Relaxed crystal structures

Fe7Ti5O18 (P1), relaxed in r2SCAN+U:
{"group": "P1", "cell": {"a": 5.085, "b": 5.099, "c": 14.071, "alpha": 90.51, "beta": 90.03, "gamma": 119.9}, "sites": [["Fe", "1a", 0, 0, 0], ["Fe", "1a", 0.0017, 0.9949, 0.7173], ["Fe", "1a", 0.3277, 0.6462, 0.0469], ["Fe", "1a", 0.3457, 0.6485, 0.3387], ["Fe", "1a", 0.6571, 0.3255, 0.8814], ["Fe", "1a", 0.6601, 0.3126, 0.675], ["Fe", "1a", 0.67, 0.3116, 0.3823], ["Ti", "1a", 0.0036, 0.9777, 0.5071], ["Ti", "1a", 0.0081, 0.9849, 0.2131], ["Ti", "1a", 0.3233, 0.6606, 0.8397], ["Ti", "1a", 0.334, 0.6408, 0.5481], ["Ti", "1a", 0.6728, 0.3169, 0.1717], ["O", "1a", 0.0153, 0.3449, 0.9412], ["O", "1a", 0.02, 0.2934, 0.6035], ["O", "1a", 0.0391, 0.661, 0.445], ["O", "1a", 0.2896, 0.9491, 0.6036], ["O", "1a", 0.3069, 0.322, 0.4485], ["O", "1a", 0.3168, 0.2667, 0.1131], ["O", "1a", 0.3251, 0.9676, 0.9418], ["O", "1a", 0.3548, 0.3438, 0.7832], ["O", "1a", 0.3615, 0.0298, 0.271], ["O", "1a", 0.6289, 0.0025, 0.781], ["O", "1a", 0.6347, 0.66, 0.9447], ["O", "1a", 0.6498, 0.9316, 0.4498], ["O", "1a", 0.6844, 0.6801, 0.6077], ["O", "1a", 0.6899, 0.6368, 0.2683], ["O", "1a", 0.7203, 0.0106, 0.1115], ["O", "1a", 0.9639, 0.2933, 0.2693], ["O", "1a", 0.9763, 0.617, 0.7834], ["O", "1a", 0.9822, 0.666, 0.1132]]}
